Relaxed point defects in NiO2 (P-3m1)

Each is one defect in a periodic cell, named by the atoms that it adds and removes. Nearby atoms may have rearranged, and its site needn't be the most stable one. Unless it was free, the lattice is the bulk crystal's, which may come from another functional.

Al in place of one Ni atom (AlNi23O48, charge -1), relaxed in HSE06:
72
Lattice="-8.3156 -4.801 0 0 -9.6021 0 -5.5438 0 8.6697" pbc="T T T"
Ni -1.387 -7.203 0
O -8.318 -12.768 0.931
O -6.931 -10.392 0.928
O -4.169 -10.406 0.928
O -8.318 -7.999 0.924
O -5.538 -8.005 0.927
O -2.774 -8.001 0.926
O -6.901 -5.618 0.929
O -4.152 -5.604 0.928
O -1.389 -5.59 0.929
O -5.546 -3.2 0.924
O -2.783 -3.204 0.927
O -1.419 -0.817 0.931
O -9.702 -13.603 3.409
O -8.313 -11.199 3.412
O -5.544 -11.202 3.414
O -9.702 -8.802 3.411
O -6.929 -8.802 3.414
O -4.158 -8.802 3.414
O -8.315 -6.402 3.408
O -5.541 -6.405 3.413
O -2.772 -6.401 3.411
O -6.929 -4.001 3.409
O -4.158 -4.001 3.413
O -2.777 -1.601 3.414
Ni -9.701 -12.002 4.332
Ni -8.316 -9.601 4.335
Ni -5.544 -9.602 4.337
Ni -9.702 -7.201 4.332
Ni -6.93 -7.201 4.334
Ni -4.158 -7.201 4.336
Ni -8.316 -4.801 4.332
Ni -5.544 -4.801 4.333
Ni -2.772 -4.801 4.334
Ni -6.93 -2.4 4.334
Ni -4.159 -2.4 4.337
Ni -2.773 0 4.334
O -11.083 -12.801 5.255
O -9.702 -10.402 5.256
O -6.931 -10.402 5.259
O -11.088 -8.001 5.257
O -8.319 -7.998 5.255
O -5.545 -8.001 5.26
O -9.702 -5.6 5.254
O -6.931 -5.6 5.255
O -4.158 -5.6 5.257
O -8.317 -3.201 5.254
O -5.547 -3.204 5.256
O -4.158 -0.799 5.26
O -12.445 -13.585 7.736
O -11.081 -11.197 7.738
O -8.316 -11.202 7.741
O -12.474 -8.811 7.739
O -9.712 -8.797 7.74
O -6.963 -8.783 7.738
O -11.088 -6.402 7.742
O -8.325 -6.396 7.74
O -5.546 -6.402 7.743
O -9.694 -3.996 7.739
O -6.931 -4.01 7.74
O -5.545 -1.633 7.736
Ni -12.477 -12.005 8.668
Ni -9.703 -12.001 8.668
Ni -11.09 -9.601 8.668
Ni -8.315 -9.602 8.669
Al -5.546 -9.601 8.668
Ni -12.477 -7.198 8.668
Ni -9.703 -7.201 8.669
Ni -11.092 -4.8 8.668
Ni -8.317 -4.801 8.669
Ni -5.545 -4.8 8.669
Ni -6.93 -2.396 8.668

Al in place of one Ni atom (AlNi23O48, atomic moments summing to 0.9 μB), relaxed in HSE06:
72
Lattice="-8.3156 -4.801 0 0 -9.6021 0 -5.5438 0 8.6697" pbc="T T T"
Ni -2.776 -9.601 0
Ni -4.156 -7.197 0
Ni -5.54 -4.797 0.008
Al -0.05 -0.072 0.001
O -8.289 -12.791 0.882
O -6.919 -10.383 0.928
O -4.166 -10.399 0.926
O -8.318 -8 0.926
O -5.533 -7.998 0.929
O -2.765 -7.993 0.92
O -6.91 -5.618 0.924
O -4.161 -5.594 0.924
O -1.386 -5.593 0.923
O -5.538 -3.179 0.927
O -2.789 -3.205 0.926
O -1.441 -0.835 0.941
O -9.7 -13.602 3.407
O -8.318 -11.208 3.408
O -5.546 -11.203 3.415
O -9.704 -8.804 3.409
O -6.931 -8.805 3.41
O -4.159 -8.803 3.411
O -8.315 -6.403 3.407
O -5.543 -6.406 3.411
O -2.773 -6.403 3.411
O -6.933 -4 3.407
O -4.16 -3.999 3.412
O -2.779 -1.602 3.413
Ni -9.703 -12.003 4.336
Ni -8.317 -9.602 4.332
Ni -5.546 -9.602 4.335
Ni -9.705 -7.202 4.33
Ni -6.932 -7.202 4.333
Ni -4.159 -7.202 4.335
Ni -8.318 -4.802 4.332
Ni -5.545 -4.802 4.331
Ni -2.774 -4.801 4.334
Ni -6.932 -2.402 4.335
Ni -4.16 -2.401 4.34
Ni -2.774 -0.001 4.332
O -11.091 -12.805 5.261
O -9.705 -10.402 5.258
O -6.932 -10.402 5.258
O -11.088 -8.001 5.258
O -8.32 -8.002 5.253
O -5.543 -8.002 5.261
O -9.703 -5.602 5.255
O -6.932 -5.602 5.255
O -4.161 -5.601 5.257
O -8.319 -3.202 5.258
O -5.549 -3.205 5.257
O -4.158 -0.793 5.263
O -11.079 -11.18 7.735
O -8.317 -11.202 7.74
O -12.47 -8.802 7.74
O -9.709 -8.787 7.739
O -6.962 -8.791 7.74
O -11.086 -6.391 7.748
O -8.312 -6.401 7.744
O -5.531 -6.384 7.738
O -9.698 -3.996 7.743
O -6.93 -4.016 7.74
O -5.551 -1.658 7.728
O -12.479 -13.575 7.787
Ni -9.693 -11.994 8.667
Ni -12.445 -11.948 8.666
Ni -11.077 -9.578 8.668
Ni -12.475 -7.201 8.667
Ni -6.928 -7.199 8.658
Ni -8.315 -4.799 8.669
Ni -5.545 -4.788 8.669
Ni -6.938 -2.411 8.668

Al in place of one Ni atom (AlNi23O48, charge +1), loosely relaxed in HSE06:
72
Lattice="-8.3156 -4.801 0 0 -9.6021 0 -5.5438 0 8.6697" pbc="T T T"
Ni -8.276 -9.682 0.028
Ni -5.499 -9.606 0.013
Ni -2.748 -9.528 0.006
Ni -1.438 -7.262 0.007
Ni -2.744 -4.836 0.016
Ni -4.069 -2.395 0.029
O -6.909 -5.614 0.775
O -6.885 -10.448 0.945
O -8.281 -8.041 0.902
O -5.523 -7.993 0.875
O -2.859 -7.952 0.881
O -4.153 -5.624 0.876
O -5.492 -3.209 0.906
O -2.709 -3.213 0.947
O -4.099 -10.379 0.961
O -1.375 -5.665 0.962
O -8.769 -13.291 1.088
O -1.202 -9.775 1.092
O -8.332 -11.197 3.424
O -5.559 -11.195 3.412
O -9.715 -8.789 3.419
O -6.948 -8.789 3.409
O -4.163 -8.791 3.425
O -8.334 -6.383 3.419
O -5.555 -6.397 3.411
O -2.781 -6.395 3.427
O -6.952 -3.988 3.417
O -4.168 -3.988 3.407
O -2.783 -1.577 3.424
O -9.729 -13.585 3.468
Ni -6.944 -11.992 4.345
Ni -8.33 -9.589 4.343
Ni -5.56 -9.591 4.333
Ni -9.717 -7.186 4.346
Ni -6.945 -7.189 4.338
Ni -4.171 -7.189 4.347
Ni -5.557 -4.791 4.331
Ni -2.786 -4.788 4.343
Ni -4.173 -2.389 4.339
Ni -11.105 -14.39 4.371
Ni -9.717 -11.986 4.367
Ni -8.33 -4.788 4.36
O -11.105 -12.781 5.287
O -9.718 -10.379 5.278
O -6.941 -10.387 5.266
O -11.105 -7.99 5.266
O -8.333 -7.987 5.26
O -5.562 -7.993 5.264
O -9.713 -5.594 5.287
O -6.935 -5.588 5.267
O -4.175 -5.587 5.264
O -8.321 -3.185 5.285
O -5.555 -3.197 5.257
O -4.191 -0.792 5.274
O -7.003 -8.761 7.62
O -12.372 -13.523 7.674
O -12.446 -8.892 7.742
O -9.707 -8.841 7.706
O -11.093 -6.396 7.662
O -8.281 -6.376 7.71
O -9.611 -3.98 7.746
O -5.563 -1.727 7.67
O -11.03 -11.219 7.757
O -8.226 -11.184 7.826
O -5.514 -6.491 7.828
O -6.888 -4.042 7.759
Al -5.47 -9.645 8.298
Ni -12.35 -11.995 8.648
Ni -12.458 -7.231 8.601
Ni -9.725 -7.189 8.589
Ni -11.053 -4.799 8.605
Ni -6.874 -2.51 8.646
